Relaxed crystal structures

ThPt2Si2 (I4/mmm), relaxed in r2SCAN:
{"group": "I4/mmm", "cell": {"a": 4.264, "c": 9.886}, "sites": [["Th", "2a", 0, 0, 0], ["Pt", "4d", 0, 0.5, 0.25], ["Si", "4e", 0, 0, 0.3794]]}

ThPtSi (I41md), relaxed in r2SCAN:
{"group": "I4_1md", "cell": {"a": 4.172, "c": 14.725}, "sites": [["Th", "4a", 0, 0, 0], ["Pt", "4a", 0, 0, 0.5859], ["Si", "4a", 0, 0, 0.4192]]}

ThPtAu (P-6m2), relaxed in PBE:
{"group": "P-6m2", "cell": {"a": 4.694, "c": 3.543}, "sites": [["Th", "1a", 0, 0, 0], ["Pt", "1d", "1/3", "2/3", 0.5], ["Au", "1f", "2/3", "1/3", 0.5]]}

PtThTe (P4/nmm), relaxed in r2SCAN:
{"group": "P4/nmm", "origin": 2, "cell": {"a": 4.199, "c": 9.029}, "sites": [["Pt", "2a", 0.75, 0.25, 0], ["Th", "2c", 0.25, 0.25, 0.229], ["Te", "2c", 0.25, 0.25, 0.6267]]}

PtThTe (I4/mmm), relaxed in r2SCAN:
{"group": "I4/mmm", "cell": {"a": 4.157, "c": 18.319}, "sites": [["Th", "4e", 0, 0, 0.1148], ["Pt", "4c", 0, 0.5, 0], ["Te", "4e", 0, 0, 0.3123]]}

ThPtPo (P4/nmm), relaxed in r2SCAN:
{"group": "P4/nmm", "origin": 2, "cell": {"a": 4.209, "c": 9.563}, "sites": [["Pt", "2a", 0.75, 0.25, 0], ["Th", "2c", 0.25, 0.25, 0.2144], ["Po", "2c", 0.25, 0.25, 0.6311]]}

PtThTe (P4/nmm), relaxed in PBE:
{"group": "P4/nmm", "origin": 2, "cell": {"a": 4.191, "c": 9.06}, "sites": [["Pt", "2a", 0.75, 0.25, 0], ["Th", "2c", 0.25, 0.25, 0.2304], ["Te", "2c", 0.25, 0.25, 0.6239]]}

Th2Pt2Te (I4/mmm), relaxed in PBE:
{"group": "I4/mmm", "cell": {"a": 3.981, "c": 16.574}, "sites": [["Te", "2a", 0, 0, 0], ["Pt", "4d", 0, 0.5, 0.25], ["Th", "4e", 0, 0, 0.3784]]}

ThPtSb (P4/nmm), relaxed in PBE:
{"group": "P4/nmm", "origin": 2, "cell": {"a": 4.07, "c": 9.347}, "sites": [["Pt", "2a", 0.75, 0.25, 0], ["Th", "2c", 0.25, 0.25, 0.2328], ["Sb", "2c", 0.25, 0.25, 0.6023]]}

Th2Pt3Te (P4mm), relaxed in r2SCAN:
{"group": "P4mm", "cell": {"a": 4.081, "c": 9.242}, "sites": [["Pt", "2c", 0.5, 0, 0], ["Th", "1a", 0, 0, 0.2228], ["Te", "1b", 0.5, 0.5, 0.389], ["Th", "1b", 0.5, 0.5, 0.7433], ["Pt", "1a", 0, 0, 0.7785]]}

ThPtBe (P-6m2), relaxed in r2SCAN:
{"group": "P-6m2", "cell": {"a": 4.187, "c": 3.887}, "sites": [["Th", "1a", 0, 0, 0], ["Pt", "1d", "1/3", "2/3", 0.5], ["Be", "1f", "2/3", "1/3", 0.5]]}

ThPtBe (P4/nmm), relaxed in r2SCAN:
{"group": "P4/nmm", "origin": 2, "cell": {"a": 4.051, "c": 6.91}, "sites": [["Be", "2a", 0.75, 0.25, 0], ["Pt", "2c", 0.25, 0.25, 0.1824], ["Th", "2c", 0.25, 0.25, 0.6626]]}

ThPtGe (P-6m2), relaxed in PBEsol:
{"group": "P-6m2", "cell": {"a": 4.394, "c": 3.759}, "sites": [["Th", "1a", 0, 0, 0], ["Pt", "1d", "1/3", "2/3", 0.5], ["Ge", "1f", "2/3", "1/3", 0.5]]}

ThPtSi (P63mc), relaxed in r2SCAN:
{"group": "P6_3mc", "cell": {"a": 4.257, "c": 8.149}, "sites": [["Th", "2a", 0, 0, 0], ["Pt", "2b", "1/3", "2/3", 0.266], ["Si", "2b", "1/3", "2/3", 0.7394]]}
